Relaxed structures: I41/a SrWO4(112) on Pnma SrH2(100)

1 cell of SrWO4(112) on 2 of SrH2(100), with [11-1] along [001]; the film is strained by +3.4% and +0.2% in the plane and −1.2% along its normal. The learned potential PET-MAD placed the film on the substrate, for up to three pairs of terminations. DFT then relaxed up to 6 Å on each side of the interface, with the rest of the substrate held and the rest of the film rigid, and the same atoms of each slab alone.

The interface (48 H, 48 O, 36 Sr and 12 W atoms), relaxed in r2SCAN+rVV10:
144
Lattice="0 7.2865 0 -7.6627 0 0 0 0 51.2" pbc="T T F"
H -4.786 4.979 6.752
H -0.955 4.979 6.752
H -4.784 0.625 7.026
H -0.952 0.625 7.026
Sr -6.697 6.364 7.621
Sr -2.866 6.364 7.621
Sr -4.786 2.851 7.973
Sr -0.955 2.851 7.973
H -6.704 4.082 8.564
H -2.873 4.082 8.564
H -6.7 1.266 9.209
H -2.869 1.266 9.209
H -4.786 5.961 9.593
H -0.955 5.961 9.593
H -4.786 3.109 10.378
H -0.955 3.109 10.378
Sr -6.702 4.469 10.948
Sr -2.87 4.469 10.948
Sr -4.787 0.79 11.04
Sr -0.956 0.79 11.04
H -6.703 6.769 11.685
H -2.872 6.769 11.685
H -6.705 2.345 12.412
H -2.873 2.345 12.412
H -4.789 4.941 12.75
H -0.958 4.941 12.75
H -4.789 0.518 13.502
H -0.958 0.518 13.502
Sr -6.705 6.466 14.094
Sr -2.873 6.466 14.094
Sr -4.789 2.823 14.227
Sr -0.958 2.823 14.227
H -6.705 4.161 14.82
H -2.873 4.161 14.82
H -6.705 1.298 15.572
H -2.873 1.298 15.572
H -4.789 5.988 15.91
H -0.958 5.988 15.91
H -4.789 3.125 16.661
H -0.958 3.125 16.661
Sr -6.705 4.463 17.254
Sr -2.873 4.463 17.254
Sr -4.789 0.82 17.387
Sr -0.958 0.82 17.387
H -6.705 6.769 17.979
H -2.873 6.769 17.979
H -6.705 2.345 18.731
H -2.873 2.345 18.731
H -4.789 4.941 19.069
H -0.958 4.941 19.069
H -4.804 0.516 19.817
H -0.952 0.524 19.815
Sr -6.712 6.453 20.438
Sr -2.877 6.464 20.381
Sr -4.821 2.809 20.543
Sr -0.94 2.825 20.539
H -2.889 4.126 21.064
H -6.702 4.173 21.196
H -6.712 1.272 21.876
H -2.889 1.271 21.931
H -4.631 5.992 22.223
H -1.099 5.997 22.159
H -4.867 3.077 22.991
H -0.928 3.1 22.962
Sr -2.914 4.327 23.445
Sr -4.859 0.771 23.737
Sr -0.906 0.761 23.703
Sr -6.726 4.426 23.721
H -6.752 6.716 24.146
H -2.767 2.069 24.647
H -6.767 2.034 24.664
H -1.421 5.606 24.817
O -4.55 5.507 25.127
O -5.016 1.364 26.139
O -6.804 3.83 26.266
O -0.424 1.059 26.504
W -6.587 2.084 26.655
W -4.465 5.684 26.899
Sr -2.758 1.961 27.03
Sr -0.636 5.754 27.029
O -3.063 6.745 27.209
O -4.042 4.092 27.582
O -5.972 6.308 27.637
O -1.213 3.535 28.31
O -6.262 2.084 28.445
O -1.232 6.627 29.293
O -3.12 1.545 29.446
O -4.151 6.138 29.85
Sr -4.689 3.551 30.034
W -0.808 3.563 30.048
Sr -6.515 7.262 30.01
W -2.733 7.205 30.073
O -7.045 4.627 30.219
O -0.422 1.952 30.726
O -2.259 4.201 30.873
O -5.005 1.38 31.474
O -2.381 7.27 31.813
O -5.139 4.474 32.404
O -6.91 6.704 32.541
O -0.344 4.016 33.018
W -4.627 1.415 33.226
Sr -0.812 1.43 33.235
W -6.589 5.089 33.235
Sr -2.74 5.074 33.226
O -3.207 2.485 33.447
O -4.304 7.085 33.915
O -6.076 2.024 34.063
O -1.173 6.523 34.648
O -6.213 5.127 34.986
O -1.308 2.33 35.577
O -3.078 4.56 35.715
O -4.176 1.872 36.192
Sr -6.572 2.93 36.399
W -2.758 2.946 36.409
Sr -4.643 6.573 36.408
W -0.795 6.558 36.399
O -7.039 0.342 36.621
O -0.472 4.942 37.089
O -2.244 7.167 37.237
O -5.005 4.379 37.822
O -2.381 2.983 38.16
O -5.139 0.187 38.751
O -6.914 2.449 38.895
O -0.331 7.051 39.416
W -6.572 0.834 39.593
Sr -2.723 0.802 39.604
W -4.665 4.433 39.57
Sr -0.864 4.424 39.594
O -3.261 5.505 39.794
O -4.25 2.839 40.262
O -6.14 5.038 40.372
O -1.093 2.24 41.014
O -6.12 0.856 41.32
O -1.363 5.295 41.952
O -3.28 0.297 42.066
O -4.332 4.928 42.626
Sr -6.74 5.865 42.642
Sr -4.542 2.43 42.696
W -2.848 5.968 42.748
W -0.724 2.247 42.782
O -6.961 3.323 43.103
O -0.315 0.625 43.359
O -2.206 2.791 43.576
O -2.556 6.184 44.424

The strained slab of I41/a SrWO4(112) alone (48 O, 12 Sr and 12 W atoms), relaxed in r2SCAN+rVV10:
72
Lattice="0 7.2865 0 -7.6627 0 0 0 0 33.6" pbc="T T F"
O -4.876 5.467 7.201
O -5.236 1.55 8.048
O -7.104 3.729 8.27
O -0.461 1.026 8.53
Sr -2.894 1.92 8.923
W -6.705 2.108 8.853
W -4.592 5.671 8.88
Sr -0.699 5.772 8.97
O -3.111 6.717 9.011
O -4.153 4.052 9.548
O -6.083 6.34 9.674
O -1.302 3.482 10.299
O -6.33 2.118 10.617
O -1.29 6.591 11.242
O -3.173 1.513 11.354
O -4.171 6.131 11.811
W -0.863 3.518 12.03
Sr -4.703 3.551 12.019
Sr -6.569 7.214 12.028
W -2.764 7.2 12.047
O -7.103 4.586 12.214
O -0.525 1.901 12.725
O -2.299 4.176 12.863
O -5.042 1.364 13.457
O -2.419 7.255 13.796
O -5.177 4.458 14.387
O -6.947 6.688 14.524
O -0.382 4 15.001
W -4.664 1.399 15.209
Sr -0.849 1.414 15.218
W -6.626 5.074 15.218
Sr -2.778 5.058 15.209
O -3.245 2.47 15.43
O -4.341 7.07 15.898
O -6.113 2.008 16.047
O -1.211 6.507 16.631
O -6.25 5.111 16.97
O -1.346 2.315 17.561
O -3.116 4.545 17.698
O -4.213 1.856 18.175
Sr -6.609 2.914 18.383
W -2.795 2.93 18.392
W -0.833 6.542 18.383
Sr -4.681 6.557 18.392
O -7.076 0.326 18.604
O -0.51 4.926 19.072
O -2.282 7.151 19.22
O -5.042 4.364 19.805
O -2.419 2.968 20.143
O -5.177 0.171 20.734
O -6.952 2.433 20.878
O -0.368 7.035 21.4
W -6.61 0.818 21.577
Sr -2.76 0.787 21.587
W -4.703 4.417 21.553
Sr -0.901 4.409 21.577
O -3.298 5.49 21.778
O -4.287 2.823 22.245
O -6.178 5.022 22.355
O -1.131 2.224 22.997
O -6.157 0.84 23.303
O -1.4 5.28 23.935
O -3.318 0.281 24.05
O -4.369 4.912 24.609
Sr -6.778 5.849 24.625
Sr -4.579 2.415 24.679
W -2.886 5.952 24.731
W -0.761 2.231 24.765
O -6.998 3.307 25.086
O -0.353 0.609 25.342
O -2.244 2.775 25.559
O -2.593 6.168 26.407
